Relaxed crystal structures

Pd2TiSn (Fm-3m), relaxed in PBEsol:
{"group": "Fm-3m", "cell": {"a": 6.378}, "sites": [["Ti", "4a", 0, 0, 0], ["Sn", "4b", 0.5, 0.5, 0.5], ["Pd", "8c", 0.25, 0.25, 0.25]]}

CoPd3As2 (P-62m), relaxed in r2SCAN:
{"group": "P-62m", "cell": {"a": 6.402, "c": 7.351}, "sites": [["Co", "3f", 0.2712, 0, 0], ["Pd", "3g", 0.2553, 0, 0.5], ["Pd", "6i", 0.6031, 0, 0.245], ["As", "2c", "1/3", "2/3", 0], ["As", "2d", "1/3", "2/3", 0.5], ["As", "2e", 0, 0, 0.2179]]}

NiPd (P4/mmm), relaxed in PBEsol:
{"group": "P4/mmm", "cell": {"a": 2.662, "c": 3.559}, "sites": [["Ni", "1a", 0, 0, 0], ["Pd", "1d", 0.5, 0.5, 0.5]]}

NiPd5P (P4/mmm), relaxed in r2SCAN:
{"group": "P4/mmm", "cell": {"a": 3.889, "c": 6.742}, "sites": [["Ni", "1c", 0.5, 0.5, 0], ["Pd", "1a", 0, 0, 0], ["Pd", "4i", 0, 0.5, 0.2902], ["P", "1b", 0, 0, 0.5]]}

NiPd2Cu (P4/mmm), relaxed in PBEsol:
{"group": "P4/mmm", "cell": {"a": 3.811, "c": 3.524}, "sites": [["Ni", "1a", 0, 0, 0], ["Cu", "1c", 0.5, 0.5, 0], ["Pd", "2e", 0, 0.5, 0.5]]}

Ni2Pd3 (P4/nmm), relaxed in PBEsol:
{"group": "P4/nmm", "origin": 2, "cell": {"a": 2.686, "c": 18.014}, "sites": [["Ni", "2c", 0.25, 0.25, 0.0407], ["Ni", "2c", 0.25, 0.25, 0.6527], ["Pd", "2c", 0.25, 0.25, 0.2509], ["Pd", "2c", 0.25, 0.25, 0.4437], ["Pd", "2c", 0.25, 0.25, 0.8618]]}
